Relaxed point defects in Li4In2O5 (Cmmm)

Each is one defect in a periodic cell, named by the atoms that it adds and removes. Nearby atoms may have rearranged, and its site needn't be the most stable one. Unless it was free, the lattice is the bulk crystal's, which may come from another functional.

One O vacancy (In14Li28O34, charge +2), relaxed in r2SCAN:
76
Lattice="8.633 0 4.2802 -6.4747 6.5395 4.2802 -6.4747 -6.5395 4.2802" pbc="T T T"
O 0.04 0.044 1.797
O -2.122 2.12 1.926
Li -2.195 0.004 1.984
Li 2.187 0.026 1.987
O -2.157 -2.148 2.101
Li 2.168 -2.441 4.2
O -4.191 2.019 4.233
O -2.018 -4.367 4.301
Li -3.99 -4.004 4.273
Li -2.103 -2.346 4.284
Li -6.472 -2.168 4.28
O -4.245 -2.005 4.251
O 0.093 -1.994 4.279
Li -4.291 0.001 4.286
Li 4.204 -0.022 4.269
O 0.058 1.97 4.334
Li -6.464 2.429 4.279
Li -4.342 4.057 4.257
O -2.024 4.396 4.274
Li -2.178 2.409 4.365
Li 2.172 2.461 4.375
Li 0.092 -0.018 4.506
O -4.347 -4.365 6.212
O -6.473 -2.383 6.241
In 2.162 -4.492 6.289
O 4.207 0.007 6.292
O -4.306 4.34 6.343
O -2.156 -6.53 6.418
In -2.155 -4.425 6.42
In -8.618 -2.094 6.427
In -4.334 -2.105 6.382
O -2.157 -2.119 6.419
In 4.304 -2.093 6.412
O -4.467 -0.009 6.378
Li -2.163 -0.022 6.421
Li -6.494 0.177 6.421
Li 2.182 0.175 6.42
In -8.636 2.104 6.434
In -4.315 2.093 6.359
O -2.158 2.116 6.419
In 4.323 2.106 6.405
O -6.469 2.22 6.38
In -2.157 4.443 6.419
In -6.469 4.469 6.415
In 2.151 4.465 6.419
In -6.476 -4.496 6.55
In 0.019 -2.105 6.457
O 0.158 -0.009 6.465
In 0.001 2.092 6.482
O 2.155 2.217 6.456
O -0.009 4.334 6.491
O 0.035 -4.364 6.634
O 2.159 -2.38 6.6
O -8.512 0.006 6.55
Li -4.408 -0.016 8.341
O -2.294 -4.37 8.538
O -4.381 1.977 8.505
Li -2.134 2.411 8.47
Li -6.482 2.464 8.461
Li -0.323 -4.004 8.568
Li -6.486 -2.444 8.636
Li -2.213 -2.346 8.554
O -4.402 -1.998 8.558
O -0.071 -2.005 8.588
Li -8.515 -0.024 8.571
Li -0.023 -0.001 8.55
O -0.136 2.015 8.608
Li 0.032 4.054 8.58
O 2.154 4.327 8.557
O -2.293 4.397 8.564
Li 2.155 6.187 8.554
O -2.16 -2.146 10.74
Li -6.499 0.027 10.846
Li -2.124 0.003 10.852
O -2.194 2.117 10.919
O -4.358 0.042 11.025

One Li vacancy (In14Li27O35, charge -1), loosely relaxed in r2SCAN:
76
Lattice="8.633 0 4.2802 -6.4747 6.5395 4.2802 -6.4747 -6.5395 4.2802" pbc="T T T"
Li -0.026 0 0.052
O -2.164 -2.25 2.12
Li -2.239 -0.002 2.118
O -0.361 -0.002 2.114
O -2.165 2.251 2.126
Li 2.167 -2.441 4.246
Li -0.022 0.002 4.22
Li 4.344 0 4.227
Li 2.162 2.442 4.242
O -6.461 -4.451 4.284
O -2.17 -4.477 4.293
Li -4.308 -4.097 4.31
Li -2.146 -2.452 4.28
Li -6.468 -2.433 4.298
O 0.012 -2.061 4.263
O -4.308 -2.029 4.262
Li -4.311 0 4.264
O -4.312 2.03 4.262
O 0.015 2.062 4.262
Li -6.468 2.433 4.294
Li -2.149 2.454 4.279
Li -4.325 4.097 4.31
O -6.452 4.452 4.284
O -2.153 4.478 4.294
In -6.441 -4.492 6.416
In -2.184 -4.493 6.422
In 2.157 -4.432 6.428
O 0.012 -4.288 6.43
O -4.313 -4.235 6.416
O -6.475 -2.165 6.418
O -2.152 -2.166 6.413
O 2.17 -2.158 6.421
In -8.63 -2.091 6.427
In -4.314 -2.084 6.418
In 0.002 -2.09 6.41
In 4.324 -2.109 6.41
O -8.628 0.001 6.44
Li -6.479 -0.002 6.43
O -4.315 0.001 6.419
Li -2.151 0 6.405
O -0.002 0.001 6.392
Li 2.178 0.001 6.377
O 4.349 0 6.378
In -8.632 2.093 6.425
In -4.314 2.084 6.418
In 0.001 2.091 6.41
In 4.322 2.107 6.409
O -6.476 2.166 6.422
O -2.154 2.169 6.412
O 2.169 2.159 6.423
O -4.312 4.236 6.412
O 0.013 4.289 6.436
In 2.156 4.432 6.426
In -6.443 4.493 6.416
In -2.184 4.494 6.421
Li -2.162 -2.433 8.536
Li -2.161 2.434 8.539
O -2.18 -4.453 8.552
Li 0.009 -4.066 8.559
Li -6.489 -2.452 8.557
O -4.312 -2.031 8.576
O -0.002 -2.026 8.559
Li -8.603 -0.001 8.622
Li -4.316 -0.001 8.575
Li 0 0 8.56
O -4.317 2.034 8.575
O -0.003 2.026 8.558
Li -6.475 2.455 8.559
Li 0.006 4.066 8.557
O -2.184 4.454 8.552
O -2.166 -2.16 10.705
O -8.267 0 10.719
Li -6.39 -0.001 10.718
O -4.343 0 10.732
Li -2.174 0 10.739
O -2.168 2.16 10.701

One In vacancy (In13Li28O35, charge -3), loosely relaxed in r2SCAN:
76
Lattice="8.633 0 4.2802 -6.4747 6.5395 4.2802 -6.4747 -6.5395 4.2802" pbc="T T T"
Li -0.001 0.133 0.28
O -2.165 -2.327 2.125
O 4.123 -0.027 2.132
Li 2.123 0.301 2.148
Li -0.093 1.862 2.131
O -2.166 2.27 2.131
O 0.307 -0.009 2.161
Li -0.041 0.164 4.021
Li -2.029 2.398 4.12
Li -2.17 -2.498 4.248
Li -4.304 -0.042 4.221
Li 1.986 2.431 4.164
O -2.071 -4.581 4.276
Li 2.112 -2.523 4.267
O -0.077 -2.151 4.27
O -4.269 -2.084 4.265
Li 4.201 -0.023 4.317
O -4.301 1.981 4.271
O -0.035 2.085 4.292
Li -4.341 4.01 4.289
O -6.476 4.435 4.295
O -2.162 4.483 4.285
Li -4.557 -4.091 4.402
Li -6.558 -2.492 4.381
In -2.186 -4.463 6.424
O -0.034 -4.479 6.437
In 2.141 -4.494 6.441
O -4.323 -4.278 6.39
O 2.113 -2.26 6.372
O -2.161 -2.243 6.45
In -0.019 -2.151 6.405
In -8.613 -2.143 6.41
In -4.392 -2.116 6.413
In 4.308 -2.079 6.419
O -6.495 -1.812 6.362
Li -2.097 -0.088 6.422
O -8.845 -0.038 6.373
Li -6.704 0.046 6.404
Li 2.032 -0.013 6.433
O 3.924 -0.036 6.433
O -6.496 2.021 6.365
In -4.326 1.993 6.413
In 4.352 2.014 6.412
In -8.674 2.05 6.423
In -0.021 2.092 6.397
O -4.344 4.156 6.427
In -2.199 4.423 6.418
In 2.14 4.411 6.426
In -6.494 4.485 6.421
O -4.017 -0.055 6.471
O -0.025 -0.035 6.484
O -2.156 2.201 6.497
O 2.129 2.207 6.473
O -0.031 4.439 6.496
Li -6.48 -2.479 8.428
O -0.015 -2.114 8.538
Li -4.29 -0.049 8.538
Li -0.064 -0.036 8.544
O -0.017 2.039 8.545
Li -6.499 2.365 8.54
O -2.227 -4.556 8.565
O 2.137 -4.482 8.556
Li -2.154 -2.539 8.573
O -4.409 -2.111 8.557
Li -8.719 -0.041 8.587
O -4.412 2.014 8.567
Li -2.141 2.44 8.559
Li 2.117 2.409 8.562
Li -0.006 4.085 8.581
O -2.181 4.472 8.567
Li 0.152 -4.173 8.695
O -4.24 -0.044 10.6
O -2.183 -2.235 10.681
Li -2.203 -0.104 10.684
Li -6.454 -0.03 10.703
O -2.187 2.207 10.662

One interstitial O atom (In14Li28O36, charge -2), loosely relaxed in r2SCAN:
78
Lattice="8.633 0 4.2802 -6.4747 6.5395 4.2802 -6.4747 -6.5395 4.2802" pbc="T T T"
Li 0.009 0.004 0.027
O -2.166 -2.188 2.112
O 0.186 0.001 2.07
O -2.163 2.196 2.113
Li 2.173 0.004 2.174
O 4.281 0.004 2.246
Li -2.135 -0.002 2.459
O -2.162 -4.613 4.278
Li -4.269 -4.088 4.286
Li 2.146 -2.468 4.279
O -4.405 -2.122 4.273
O 0.092 -2.123 4.282
Li -2.161 -1.899 4.277
Li -4.034 0.002 4.271
O -2.158 0.002 4.277
Li -0.278 0.002 4.286
Li 4.281 0.004 4.291
Li -2.161 1.905 4.279
O -4.406 2.128 4.272
O 0.094 2.132 4.285
Li -6.459 2.472 4.275
Li 2.144 2.475 4.281
Li -4.274 4.094 4.285
O -2.154 4.621 4.278
Li -2.123 0.003 6.096
O -8.612 0.003 6.309
O 4.119 0.003 6.312
In -6.466 -4.459 6.432
In -2.163 -4.427 6.408
O -0.01 -4.39 6.398
In 2.158 -4.448 6.418
O -4.302 -4.319 6.398
O -6.491 -2.214 6.436
O -2.15 -2.191 6.438
O 2.157 -2.246 6.418
In -8.634 -2.107 6.431
In -4.32 -2.074 6.409
In 0.007 -2.084 6.409
In 4.309 -2.078 6.422
Li -6.497 0.002 6.384
Li 2.151 0.003 6.415
In -8.63 2.113 6.428
In -4.321 2.078 6.408
In 0.009 2.093 6.41
In 4.312 2.086 6.423
O -6.49 2.22 6.436
O -2.149 2.197 6.441
O 2.158 2.252 6.42
O -4.302 4.325 6.398
In -2.162 4.434 6.406
O -0.01 4.397 6.401
In -6.469 4.462 6.429
In 2.157 4.455 6.416
O -4.525 0 6.49
O 0.169 0.005 6.512
Li -6.52 -2.442 8.547
Li -2.159 -2.431 8.547
Li -4.328 0.004 8.528
Li 0.027 0.004 8.541
Li -6.517 2.448 8.55
Li -2.155 2.435 8.543
O 2.107 -4.494 8.559
O -2.154 -4.435 8.56
Li -0.004 -4.105 8.573
Li 2.167 -2.465 8.553
O 0.001 -2.095 8.553
O -4.262 -2.037 8.557
Li -8.637 0.005 8.558
O -4.268 2.045 8.558
O -0.002 2.101 8.552
Li -0.006 4.111 8.571
O -2.153 4.443 8.56
O 2.111 4.5 8.559
O -2.151 -2.149 10.716
Li -6.51 0.002 10.724
O -4.31 0.004 10.701
Li -2.125 0.003 10.672
O -2.15 2.158 10.715

One interstitial Li atom (In14Li29O35, charge +1), loosely relaxed in r2SCAN:
78
Lattice="8.633 0 4.2802 -6.4747 6.5395 4.2802 -6.4747 -6.5395 4.2802" pbc="T T T"
O -0.533 -0.008 1.903
O -2.164 2.366 2.085
O -2.141 -2.362 2.225
Li 2.407 0.016 2.163
Li -1.983 0.716 2.995
Li 4.418 0.116 4.085
Li -4.33 -4.091 4.229
O -0.455 1.773 4.246
O -2.251 -4.49 4.304
O -6.388 -4.436 4.269
Li -2.149 -2.468 4.256
Li 1.932 -2.396 4.309
O -4.418 -2.094 4.342
O -0.054 -2.037 4.307
O -4.299 2.133 4.34
Li -6.469 2.404 4.346
Li 2.386 2.402 4.305
Li -4.323 4.13 4.254
O -2.238 4.533 4.35
Li -6.456 -2.426 4.357
O 4.766 -1.741 4.361
Li -4.249 -0.031 4.381
Li -2.266 2.594 4.432
Li -0.1 -0.105 4.491
Li 6.326 -0.68 5.645
O 2.189 -2.013 6.302
O 2.164 2.003 6.305
O 0.033 4.239 6.298
In -6.472 -4.483 6.416
In -2.153 -4.409 6.412
In 2.177 -4.421 6.425
O 0.021 -4.329 6.431
O -2.177 -2.212 6.445
O -8.707 0.001 6.44
Li 1.875 -0.009 6.448
In -8.634 2.064 6.42
In -0.04 2.055 6.38
In 2.161 4.412 6.419
In -6.479 4.49 6.435
In -8.636 -2.062 6.465
In -4.333 -2.117 6.466
In -0.006 -2.126 6.473
In 4.317 -2.03 6.471
Li -2.182 -0.102 6.492
Li -6.429 0.025 6.456
O -4.262 0.005 6.483
O -0.119 -0.032 6.476
In 4.328 2.039 6.457
In -4.318 2.127 6.474
O -6.454 2.167 6.472
In -2.123 4.497 6.513
O -4.35 -4.499 6.591
O -6.465 -2.197 6.551
O -2.191 2.32 6.589
O -4.324 4.531 6.585
O 4.894 0.017 6.747
Li 2.103 -6.512 8.521
O 0.089 2.011 8.537
Li 0.097 3.958 8.483
O -2.103 -4.509 8.58
Li 0.006 -4.067 8.629
Li -2.158 -2.457 8.625
Li -6.536 -2.416 8.566
O -4.254 -2.134 8.579
O 0.089 -2.038 8.58
Li -8.659 0.009 8.589
Li -4.305 -0.013 8.589
Li -0.009 -0.006 8.585
O -4.354 2.148 8.592
Li -2.145 2.419 8.605
Li -6.475 2.452 8.552
O 2.14 4.418 8.555
O -2.173 2.25 10.624
O -2.182 -2.205 10.707
O -8.538 0.04 10.675
O -4.348 -0.003 10.686
Li -2.167 -0.04 10.716
Li -6.445 0.088 10.669

One interstitial In atom (In15Li28O35, charge +3), loosely relaxed in r2SCAN:
78
Lattice="8.633 0 4.2802 -6.4747 6.5395 4.2802 -6.4747 -6.5395 4.2802" pbc="T T T"
O -0.435 -0.015 1.688
O -2.212 2.246 2.067
Li 2.458 0.035 2.187
O -2.156 -1.972 2.478
In -2.129 0.228 2.956
Li -4.321 -4.072 4.228
O -0.744 1.318 4.196
O -6.324 -4.4 4.255
O -2.232 -4.43 4.314
Li -6.448 -2.437 4.322
Li 1.963 -2.439 4.331
O 0.023 -2.038 4.305
Li 4.447 0.145 4.27
O -4.292 2.134 4.334
Li 2.437 2.508 4.316
Li -4.16 4.178 4.33
Li -2.14 -2.459 4.384
O -4.426 -2.024 4.352
O -2.172 4.491 4.356
Li -4.529 0.011 4.453
Li -2.291 2.535 4.482
Li 0.166 -0.231 4.644
Li 6.734 -1.156 4.991
O 0 4.065 6.211
O 2.215 -2.124 6.312
In -0.068 1.94 6.34
O 2.122 2.142 6.304
O -2.016 -6.484 6.433
In -6.455 -4.49 6.384
In -2.172 -4.382 6.447
In 2.186 -4.396 6.416
O -2.171 -2.125 6.422
In -8.629 2.096 6.443
O -6.491 2.279 6.444
In -6.42 4.476 6.437
In 2.107 4.473 6.423
O 0.001 -4.281 6.456
In -8.616 -2.07 6.486
In -4.357 -2.087 6.475
In 0.012 -2.118 6.511
In 4.328 -2.065 6.456
O 0.234 -0.062 6.543
O -8.507 0.013 6.526
O -4.442 0.035 6.47
Li -2.342 -0.046 6.464
Li 2.159 0.007 6.506
Li -6.499 0.166 6.506
In -4.329 2.138 6.472
In 4.247 2.22 6.462
O -4.284 4.527 6.498
In -2.089 4.5 6.52
O -6.477 -2.351 6.618
O -2.194 2.243 6.572
O -4.355 -4.502 6.663
O 4.449 0.085 6.659
Li 0.012 3.735 8.155
Li 2.165 -6.387 8.4
O -2.111 -4.42 8.6
Li -0.062 -4.061 8.615
Li -2.121 -2.35 8.582
Li -6.567 -2.229 8.577
O -4.196 -2.034 8.586
O 0.019 -2.048 8.638
Li -8.602 0.036 8.587
Li -4.354 0.029 8.612
Li 0.088 -0.025 8.606
O 0.004 1.949 8.577
O -4.345 2.135 8.581
Li -2.101 2.359 8.6
Li 2.054 2.431 8.597
Li -6.497 2.486 8.593
O 1.786 4.41 8.564
O -1.584 4.729 8.637
O -4.494 0.036 10.709
Li -2.072 -0.026 10.721
Li -6.485 0.292 10.691
O -2.118 2.231 10.652
O -2.193 -2.082 10.847

One interstitial In atom (In15Li28O35, charge +1), loosely relaxed in r2SCAN:
78
Lattice="8.633 0 4.2802 -6.4747 6.5395 4.2802 -6.4747 -6.5395 4.2802" pbc="T T T"
O -2.14 -2.133 2.143
Li -1.799 -0.001 2.13
O 0.155 0.01 2.131
Li 2.136 0.066 2.137
O 4.111 0.027 2.15
O -2.158 2.184 2.218
Li -5.352 -0.102 3.746
Li 4.195 0.012 4.249
O -2.143 -4.44 4.283
Li -4.188 -4.048 4.294
Li -1.887 -2.461 4.295
Li 2.179 -2.486 4.314
O 0.123 -2.121 4.281
O -4.437 -1.712 4.29
Li -0.129 -0.002 4.269
O -4.599 1.599 4.309
O 0.123 2.165 4.27
Li 2.139 2.522 4.321
Li -1.827 2.573 4.269
Li -4.399 4.163 4.292
O -6.492 4.426 4.319
O -2.029 4.562 4.265
In -2.972 0.07 4.508
Li 1.954 0.208 6.081
O 3.848 -0.002 6.196
O -4.311 -4.208 6.321
O -2.139 2.324 6.262
O -4.316 4.224 6.301
O 0.013 -4.474 6.388
In -6.442 -4.399 6.427
In -2.149 -4.431 6.428
O -2.099 -2.24 6.386
In -8.661 -2.094 6.434
In 0.054 -2.134 6.43
O -6.469 -2.038 6.396
In 4.315 -2.038 6.383
O -8.745 0.028 6.403
In 4.304 2.036 6.415
In -8.637 2.146 6.427
In -0.027 2.145 6.427
O 2.113 2.253 6.421
In -6.434 4.421 6.434
In -2.168 4.488 6.402
In 2.176 -4.472 6.474
O 2.153 -2.287 6.509
In -4.318 -2.027 6.462
Li -6.783 0.014 6.507
O 0.058 0.009 6.475
In -4.311 2.045 6.474
O -6.472 2.066 6.502
O 0.013 4.496 6.453
In 2.169 4.471 6.458
O -3.776 0.007 6.625
Li -1.873 -0.256 6.777
Li 2.091 2.415 8.55
Li -0.012 4.14 8.544
O -2.167 4.456 8.539
O -2.128 -4.453 8.559
O 2.022 -4.469 8.61
Li -0.025 -4.135 8.583
Li -2.138 -2.481 8.587
Li 2.064 -2.464 8.578
Li -6.408 -2.313 8.59
O -4.267 -2.02 8.595
O -0.078 -2.044 8.576
Li -12.877 0.016 8.569
Li -8.682 0.038 8.592
Li -4.118 0.014 8.636
Li 0.008 0.022 8.591
O -4.221 2.049 8.603
O -0.058 2.079 8.567
Li -6.424 2.368 8.588
Li -2.167 2.48 8.594
Li -6.545 0.013 10.727
O -4.038 0.002 10.784
Li -2.1 0.1 10.76
O -2.14 2.306 10.833
O -2.155 -2.332 10.852

Li in place of one In atom (In13Li29O35, charge -2), loosely relaxed in r2SCAN:
77
Lattice="8.633 0 4.2802 -6.4747 6.5395 4.2802 -6.4747 -6.5395 4.2802" pbc="T T T"
O -2.15 -2.218 2.132
O 0.013 0.016 2.139
Li -1.923 0.258 2.138
Li 1.956 0.259 2.138
O -2.151 2.182 2.148
Li 0.003 0.123 4.147
Li -1.977 2.437 4.18
Li 2.02 2.427 4.191
O -2.112 -4.51 4.268
Li -2.179 -2.474 4.28
Li 2.146 -2.456 4.279
O -4.308 -2.081 4.276
O -0.016 -2.076 4.274
Li -4.299 -0.018 4.284
Li 4.305 -0.002 4.278
O -4.361 2.027 4.29
O 0.006 2.076 4.297
Li -4.295 4.061 4.277
O -6.453 4.468 4.285
O -2.157 4.454 4.279
Li -6.459 -6.417 4.412
Li -4.493 -4.098 4.38
Li -6.484 -2.486 4.404
Li -6.467 -4.593 6.422
In -2.179 -4.453 6.422
O -0.005 -4.377 6.398
In 2.157 -4.448 6.44
O -4.323 -4.347 6.408
O -2.157 -2.206 6.419
O 2.153 -2.163 6.37
In -8.58 -2.138 6.412
In -4.367 -2.14 6.422
In -0.002 -2.113 6.414
In 4.324 -2.093 6.422
O -6.474 -1.858 6.415
Li -2.153 -0.054 6.428
O -8.807 -0.011 6.402
Li -6.477 0.048 6.419
O -4.14 -0.013 6.435
Li 2.159 -0.01 6.438
O 4.225 -0.009 6.436
In -8.651 2.083 6.422
O -6.474 2.111 6.417
In -4.293 2.078 6.419
In 0.005 2.092 6.401
In 4.333 2.086 6.417
O 2.158 2.178 6.448
O -4.319 4.306 6.425
In -2.165 4.443 6.415
In 2.162 4.428 6.425
In -6.471 4.467 6.419
O -0.022 -0.016 6.48
O -2.145 2.203 6.46
O 0.004 4.385 6.466
Li -6.463 -2.484 8.434
O 2.157 -4.464 8.541
O -2.168 -4.524 8.56
Li 0.15 -4.115 8.647
Li -2.159 -2.5 8.56
O -4.317 -2.094 8.564
O 0.002 -2.1 8.553
Li -8.658 -0.014 8.556
Li -4.283 -0.016 8.558
Li -0.031 -0.016 8.561
O -4.346 2.059 8.561
O 0.025 2.066 8.56
Li -6.478 2.427 8.563
Li 2.163 2.43 8.554
Li -2.152 2.455 8.557
Li 0.008 4.089 8.557
O -2.154 4.486 8.558
O -4.283 -0.015 10.642
O -2.153 -2.208 10.699
Li -2.159 -0.051 10.689
O -8.587 -0.01 10.678
Li -6.474 -0.005 10.684
O -2.166 2.209 10.655

In in place of one Li atom (In15Li27O35, charge +2), loosely relaxed in r2SCAN:
77
Lattice="8.633 0 4.2802 -6.4747 6.5395 4.2802 -6.4747 -6.5395 4.2802" pbc="T T T"
Li 2.177 -0.065 2.116
Li -2.149 -0.025 2.127
O 0.002 -0.026 2.079
O -2.142 2.214 2.096
O -2.147 -2.181 2.177
Li -2.07 -2.449 4.245
Li 2.161 -2.447 4.21
Li 4.301 0.001 4.245
O -2.152 -4.455 4.284
Li -4.19 -4.158 4.278
In -6.475 -2.314 4.281
O 0.026 -2.06 4.251
O -4.387 -2.035 4.274
Li 0.018 -0.016 4.273
Li -4.282 0.081 4.269
O 0.007 2.043 4.293
O -4.282 2.074 4.268
Li -2.162 2.432 4.309
Li 2.15 2.429 4.308
Li -4.351 4.076 4.305
O -2.116 4.472 4.302
In 4.37 -2.091 6.342
In -2.157 -4.457 6.419
In 2.156 -4.504 6.362
O -4.325 -4.316 6.381
O 0.01 -4.312 6.45
O -6.48 -2.161 6.412
O -2.159 -2.16 6.417
O 2.163 -2.154 6.428
In -0.044 -2.086 6.351
O -8.645 -0.006 6.409
O -4.359 -0.008 6.389
O 0.041 -0.007 6.449
O 4.338 -0.006 6.429
Li -2.158 0.055 6.418
Li 2.146 0.11 6.369
In -8.638 2.087 6.42
In -4.312 2.09 6.405
In -0.004 2.089 6.433
In 4.322 2.086 6.418
O -6.476 2.161 6.419
O -2.158 2.15 6.418
O 2.161 2.159 6.417
O -4.313 4.349 6.405
O -0.004 4.345 6.432
In -6.467 4.417 6.399
In -2.159 4.43 6.418
In 2.15 4.417 6.436
O -2.156 6.535 6.419
In -6.471 -4.503 6.474
In -8.687 -2.091 6.495
In -4.276 -2.087 6.484
Li -6.466 0.119 6.468
O -4.324 2.047 8.544
Li -6.464 2.431 8.531
Li -2.153 2.433 8.525
Li 0.032 4.075 8.531
O -2.197 4.471 8.535
O -2.163 -4.457 8.554
O 2.149 -4.43 8.558
Li -0.117 -4.161 8.56
Li -6.479 -2.449 8.626
Li -2.243 -2.449 8.592
O -4.339 -2.064 8.584
O 0.069 -2.032 8.561
Li -8.614 0 8.592
Li -4.336 -0.016 8.562
Li -0.034 0.08 8.568
O -0.039 2.073 8.57
Li 2.16 2.42 8.558
O 2.158 4.431 8.557
Li 2.156 6.459 8.558
O -2.17 -2.178 10.662
Li -6.493 -0.067 10.719
Li -2.169 -0.026 10.711
O -2.175 2.212 10.746
O -4.324 -0.027 10.753
